Relaxed surfaces of Co8Pt3 (C2/m)

Miller indices refer to the conventional cell with roughly a = 8.2 Å, b = 3.7 Å, c = 9.4 Å, beta = 105.7°. A slab's termination, or an adsorbate's site, needn't be the most stable one. Unless it was free, the lattice is the bulk crystal's, which may come from another functional.

A (113) slab (40 Co and 15 Pt atoms, net moment 83.5 μB), relaxed in r2SCAN:
55
Lattice="4.4721 0 0 -2.2264 14.2506 0 0 0 22.7178" pbc="T T F"
Pt 1.444 0.055 7.089
Pt 1.472 5.216 7.06
Pt 1.449 10.374 7.096
Co 3.679 1.346 7.229
Co 1.539 2.628 7.221
Co 3.701 3.916 7.231
Co -0.779 6.513 7.231
Co 1.531 7.796 7.225
Co -0.796 9.076 7.249
Co -0.802 11.637 7.236
Co 1.506 12.976 7.227
Co 4.369 0.007 9.223
Co 2.219 1.348 9.221
Co 2.209 3.937 9.172
Co -0.017 5.221 9.183
Co 2.197 6.506 9.19
Co 2.192 9.097 9.22
Co -0.053 10.381 9.205
Co 2.181 11.655 9.22
Pt -0.039 2.654 9.265
Pt -0.037 7.802 9.288
Pt -0.059 12.965 9.285
Co 2.848 2.596 11.332
Pt 2.939 5.244 11.285
Co 2.915 7.809 11.346
Co 0.687 11.68 11.338
Co 2.912 0.019 11.352
Pt 0.67 1.285 11.433
Co 0.76 3.933 11.386
Co 0.696 6.51 11.366
Co 0.695 9.1 11.38
Pt -1.545 10.39 11.359
Co -1.533 12.971 11.372
Pt 1.441 7.814 13.432
Pt 1.419 12.977 13.43
Co 1.411 0.023 13.527
Co 3.625 1.308 13.535
Co 1.4 2.592 13.546
Pt 3.647 3.875 13.453
Co 1.389 5.182 13.497
Co -0.761 6.523 13.495
Co -0.799 9.125 13.498
Co 1.435 10.399 13.513
Co -0.81 11.683 13.498
Co 4.387 0.016 15.487
Co -0.092 2.613 15.487
Co 2.069 3.901 15.497
Co -0.071 5.183 15.489
Co -0.124 7.803 15.49
Co 2.184 9.142 15.482
Co 2.178 11.704 15.469
Co -0.149 12.984 15.493
Pt 2.165 6.474 15.629
Pt -0.067 10.406 15.622
Pt 2.137 1.313 15.658

A (31-2) slab (40 Co and 15 Pt atoms, net moment 83.2 μB), relaxed in r2SCAN:
55
Lattice="6.8491 0 0 0.5374 9.2845 0 0 0 22.7708" pbc="T T F"
Pt 3.919 3.328 7.089
Pt 3.427 5.942 7.11
Pt 7.379 9.282 7.105
Co 1.454 4.208 7.204
Co 4.409 0.84 7.255
Co 2.025 1.604 7.255
Co 6.36 2.523 7.263
Co 5.876 5.055 7.255
Co 0.998 6.779 7.257
Co 5.476 7.516 7.264
Co 2.953 8.446 7.264
Co 1.439 0.264 9.242
Co 5.855 1.12 9.229
Co 3.43 1.985 9.241
Co 5.335 3.646 9.2
Co 2.975 4.51 9.247
Co 4.891 6.201 9.238
Co 2.455 7.042 9.226
Co 6.887 7.908 9.243
Pt 0.972 2.771 9.29
Pt 0.479 5.392 9.308
Pt 4.427 8.723 9.295
Co 2.413 3.126 11.332
Co 2.915 0.577 11.369
Co 0.463 1.41 11.403
Pt 4.891 2.225 11.377
Co 6.884 3.943 11.439
Pt 4.407 4.844 11.394
Co 1.986 5.659 11.368
Co 6.383 6.492 11.402
Co 3.935 7.344 11.391
Pt 1.493 8.176 11.385
Co 5.9 9.009 11.38
Co 6.842 0.027 13.545
Co 4.407 0.867 13.533
Pt 1.969 1.676 13.463
Co 6.323 2.558 13.524
Pt 1.476 4.298 13.481
Co 5.868 5.084 13.53
Co 3.443 5.948 13.542
Co 1.009 6.804 13.529
Pt 5.408 7.63 13.476
Co 2.948 8.444 13.528
Co 3.963 3.422 13.57
Co 1.451 0.29 15.514
Co 3.422 2.013 15.516
Co 2.938 4.545 15.508
Co 0.423 5.465 15.516
Co 4.889 6.228 15.516
Co 6.882 7.907 15.507
Co 4.359 8.837 15.507
Co 0.994 2.86 15.567
Pt 5.871 1.126 15.661
Pt 5.379 3.74 15.682
Pt 2.456 7.071 15.665

A (112) slab (40 Co and 15 Pt atoms, net moment 83.8 μB), relaxed in r2SCAN with the first 19 atoms held:
55
Lattice="4.4721 0 0 -0.7221 11.8423 0 0 0 26.6795" pbc="T T F"
Co 3.648 10.714 11.254
Co 2.247 0.189 11.514
Pt -0.037 1.478 11.703
Co 2.202 2.726 11.958
Co -0.043 4 12.184
Co 2.198 5.279 12.413
Pt -0.041 6.542 12.652
Co 2.193 7.804 12.891
Co -0.039 9.084 13.12
Co 2.188 10.357 13.346
Pt -0.044 11.606 13.601
Co 2.866 1.052 13.791
Co 0.743 2.37 14.051
Pt 2.93 3.659 14.24
Co 0.698 4.907 14.495
Co 2.925 6.181 14.721
Co 0.694 7.46 14.95
Pt 2.927 8.722 15.189
Co 0.688 9.985 15.428
Co 2.494 11.597 7.365
Co 0.8 1.075 7.481
Pt 3.021 2.273 7.547
Co 0.751 3.526 7.912
Co 3.06 4.738 8.129
Co 0.711 5.989 8.373
Pt 2.947 7.273 8.44
Co 0.679 8.458 8.83
Co 2.954 9.779 9.004
Pt 0.662 11.043 8.997
Co 3.666 0.582 9.463
Co 1.508 1.82 9.639
Co 3.717 3.118 9.866
Pt 1.484 4.37 10.147
Co 3.711 5.656 10.316
Co 1.476 6.921 10.544
Co 3.686 8.16 10.783
Pt 1.438 9.459 11.066
Co 2.898 11.251 15.7
Co 1.397 0.683 15.913
Pt 3.639 1.94 16.117
Co 1.365 3.214 16.375
Co 3.713 4.537 16.63
Pt 1.435 5.811 16.751
Co 3.681 7.085 17.028
Co 1.414 8.37 17.264
Co 3.695 9.66 17.497
Co 4.397 0.34 17.875
Pt 1.43 10.924 17.851
Co 2.047 1.605 18.107
Co -0.065 2.859 18.339
Pt 2.168 4.095 18.693
Co -0.114 5.433 18.816
Co 2.193 6.682 18.996
Pt -0.046 7.94 19.33
Co 2.215 9.07 19.36

A (001) slab (16 Co and 6 Pt atoms, net moment 33.4 μB), relaxed in r2SCAN:
22
Lattice="3.6681 0 0 -1.834 4.0787 0 0 0 31.3516" pbc="T T F"
Co 1.834 0.043 7.371
Pt 1.834 2.459 7.865
Co 0 0.834 8.76
Co 0 3.227 9.549
Co 1.834 1.641 10.364
Pt 0 0.01 11.191
Co 0 2.459 11.993
Co 1.834 0.8 12.824
Co 1.834 3.259 13.623
Pt 0 1.639 14.406
Co 0 4.036 15.262
Co 1.834 2.55 16.089
Pt 0 0.868 16.946
Co 0 3.327 17.729
Co 1.834 1.708 18.528
Co 0 0.048 19.359
Pt 0 2.497 20.161
Co 1.834 0.866 20.988
Co 1.834 3.359 21.803
Co 0 1.673 22.592
Pt 1.834 0.048 23.487
Co 1.834 2.464 23.981
